Relaxed structures: Fm-3m Rb2S(111) on P63/mmc MoTe2(0001)

4 cells of Rb2S(111) on 9 of MoTe2(0001), with [01-1] along [11-20]; the film is strained by −2.5% and −2.5% in the plane and +2.6% along its normal. The learned potential PET-MAD placed the film on the substrate, for up to three pairs of terminations. DFT then relaxed up to 6 Å on each side of the interface, with the rest of the substrate held and the rest of the film rigid, and the same atoms of each slab alone.

The interface (36 Mo, 40 Rb, 20 S and 72 Te atoms), relaxed in r2SCAN+rVV10:
168
Lattice="10.6375 0 0 -5.3187 9.2123 0 0 0 64" pbc="T T F"
Te 1.768 1.024 7.471
Te 5.314 1.024 7.471
Te 8.86 1.024 7.471
Te -0.005 4.094 7.471
Te 3.541 4.094 7.471
Te 7.087 4.094 7.471
Te -1.778 7.165 7.471
Te 1.768 7.165 7.471
Te 5.314 7.165 7.471
Mo -0.007 2.048 9.261
Mo 3.539 2.048 9.261
Mo 7.085 2.048 9.261
Mo -1.78 5.119 9.261
Mo 1.766 5.119 9.261
Mo 5.312 5.119 9.261
Mo -3.553 8.19 9.261
Mo -0.007 8.19 9.261
Mo 3.539 8.19 9.261
Te 1.767 1.024 11.054
Te 5.313 1.024 11.054
Te 8.859 1.024 11.054
Te -0.006 4.094 11.054
Te 3.54 4.094 11.054
Te 7.086 4.094 11.054
Te -1.779 7.165 11.054
Te 1.767 7.165 11.054
Te 5.313 7.165 11.054
Te 0 2.047 14.532
Te 3.546 2.047 14.532
Te 7.092 2.047 14.532
Te -1.773 5.118 14.532
Te 1.773 5.118 14.532
Te 5.319 5.118 14.532
Te -3.546 8.189 14.532
Te 0 8.189 14.532
Te 3.546 8.189 14.532
Mo 1.773 1.024 16.328
Mo 5.319 1.024 16.328
Mo 8.865 1.024 16.328
Mo 0 4.094 16.328
Mo 3.546 4.094 16.328
Mo 7.092 4.094 16.328
Mo -1.773 7.165 16.328
Mo 1.773 7.165 16.328
Mo 5.319 7.165 16.328
Te 0 2.047 18.123
Te 3.546 2.047 18.123
Te 7.092 2.047 18.123
Te -1.773 5.118 18.123
Te 1.773 5.118 18.123
Te 5.319 5.118 18.123
Te -3.546 8.189 18.123
Te 0 8.189 18.123
Te 3.546 8.189 18.123
Te 1.773 1.024 21.652
Te 5.319 1.024 21.652
Te 8.865 1.024 21.652
Te 0 4.094 21.652
Te 3.546 4.094 21.652
Te 7.092 4.094 21.652
Te -1.773 7.165 21.652
Te 1.773 7.165 21.652
Te 5.319 7.165 21.652
Mo 0 2.047 23.447
Mo 3.546 2.047 23.447
Mo 7.092 2.047 23.447
Mo -1.773 5.118 23.447
Mo 1.773 5.118 23.447
Mo 5.319 5.118 23.447
Mo -3.546 8.189 23.447
Mo 0 8.189 23.447
Mo 3.546 8.189 23.447
Te 1.773 1.024 25.243
Te 5.319 1.024 25.243
Te 8.865 1.024 25.243
Te 0 4.094 25.243
Te 3.546 4.094 25.243
Te 7.092 4.094 25.243
Te -1.773 7.165 25.243
Te 1.773 7.165 25.243
Te 5.319 7.165 25.243
Te -0.002 2.045 28.721
Te 3.54 2.045 28.722
Te 7.088 2.037 28.717
Te -1.769 5.122 28.717
Te 1.77 5.123 28.729
Te 5.306 5.122 28.717
Te -3.55 8.191 28.721
Te 0.001 8.186 28.729
Te 3.537 8.185 28.729
Mo 1.77 1.023 30.517
Mo 5.309 1.02 30.52
Mo 8.867 1.02 30.52
Mo 0.002 4.09 30.519
Mo 3.537 4.089 30.52
Mo 7.088 4.093 30.498
Mo -1.777 7.172 30.519
Mo 1.769 7.165 30.536
Mo 5.316 7.171 30.52
Te -0.005 2.047 32.316
Te 3.543 2.047 32.318
Te 7.088 2.058 32.285
Te -1.786 5.112 32.282
Te 1.769 5.113 32.325
Te 5.326 5.111 32.285
Te -3.55 8.187 32.316
Te -0.008 8.19 32.326
Te 3.546 8.19 32.326
Rb 1.721 1 35.64
Rb 7.028 0.941 35.755
Rb -0.894 5.625 35.766
Rb 4.329 5.631 35.754
S -0.941 2.524 36.937
S 4.368 2.532 36.941
S -3.6 7.144 36.938
S 1.716 7.138 37.017
Rb 1.712 4.044 38.119
Rb 7.033 4.066 38.074
Rb -0.962 8.688 38.12
Rb 4.397 8.681 38.114
Rb -0.951 2.532 40.297
Rb 4.379 2.532 40.298
Rb -3.604 7.128 40.297
Rb 1.714 7.136 40.321
S 1.713 4.064 41.505
S 7.032 4.064 41.505
S -0.946 8.67 41.505
S 4.373 8.67 41.505
Rb 1.714 0.993 42.681
Rb 7.032 0.993 42.681
Rb -0.946 5.599 42.681
Rb 4.373 5.599 42.681
Rb 1.714 4.064 44.9
Rb 7.032 4.064 44.9
Rb -0.946 8.67 44.9
Rb 4.373 8.67 44.9
S 1.714 0.993 46.076
S 7.032 0.993 46.076
S -0.946 5.599 46.076
S 4.373 5.599 46.076
Rb -0.946 2.529 47.252
Rb 4.373 2.529 47.252
Rb -3.605 7.135 47.252
Rb 1.713 7.135 47.252
Rb 1.714 0.993 49.47
Rb 7.032 0.993 49.47
Rb -0.946 5.599 49.47
Rb 4.373 5.599 49.47
S -0.946 2.529 50.647
S 4.373 2.529 50.647
S -3.605 7.135 50.647
S 1.713 7.135 50.647
Rb 1.713 4.064 51.823
Rb 7.032 4.064 51.823
Rb -0.946 8.67 51.823
Rb 4.373 8.67 51.823
Rb -0.948 2.533 54.021
Rb 4.371 2.533 54.021
Rb -3.607 7.139 54.021
Rb 1.712 7.139 54.021
S 1.704 4.075 55.241
S 7.023 4.075 55.241
S -0.955 8.681 55.241
S 4.364 8.681 55.241
Rb 1.709 1 56.502
Rb 7.027 1 56.502
Rb -0.951 5.606 56.502
Rb 4.368 5.606 56.502

The strained slab of Fm-3m Rb2S(111) alone (40 Rb and 20 S atoms), relaxed in r2SCAN+rVV10:
60
Lattice="10.6375 0 0 -5.3187 9.2123 0 0 0 34.56" pbc="T T F"
Rb 1.71 1.007 6.918
Rb 7.028 1.006 6.919
Rb -0.951 5.612 6.923
Rb 4.368 5.615 6.921
S -0.949 2.541 8.119
S 4.37 2.543 8.117
S -3.61 7.149 8.12
S 1.708 7.148 8.12
Rb 1.71 4.075 9.337
Rb 7.029 4.076 9.336
Rb -0.95 8.684 9.337
Rb 4.368 8.682 9.339
Rb -0.947 2.526 11.515
Rb 4.371 2.528 11.514
Rb -3.607 7.133 11.515
Rb 1.711 7.133 11.516
S 1.712 4.06 12.717
S 7.031 4.06 12.717
S -0.947 8.666 12.717
S 4.371 8.666 12.717
Rb 1.712 0.989 13.893
Rb 7.031 0.989 13.893
Rb -0.948 5.596 13.893
Rb 4.371 5.596 13.893
Rb 1.712 4.06 16.111
Rb 7.031 4.06 16.111
Rb -0.947 8.666 16.111
Rb 4.371 8.666 16.111
S 1.712 0.989 17.287
S 7.031 0.989 17.287
S -0.947 5.596 17.287
S 4.371 5.596 17.287
Rb -0.948 2.525 18.463
Rb 4.371 2.525 18.463
Rb -3.607 7.131 18.463
Rb 1.712 7.131 18.463
Rb 1.712 0.989 20.682
Rb 7.031 0.989 20.682
Rb -0.947 5.596 20.682
Rb 4.371 5.596 20.682
S -0.947 2.525 21.858
S 4.371 2.525 21.858
S -3.607 7.131 21.858
S 1.712 7.131 21.858
Rb 1.712 4.06 23.034
Rb 7.031 4.06 23.034
Rb -0.948 8.666 23.034
Rb 4.371 8.666 23.034
Rb -0.949 2.529 25.233
Rb 4.369 2.529 25.233
Rb -3.609 7.135 25.233
Rb 1.71 7.135 25.233
S 1.703 4.071 26.453
S 7.021 4.071 26.453
S -0.957 8.677 26.453
S 4.362 8.677 26.453
Rb 1.707 0.996 27.713
Rb 7.026 0.996 27.713
Rb -0.952 5.602 27.713
Rb 4.366 5.602 27.713
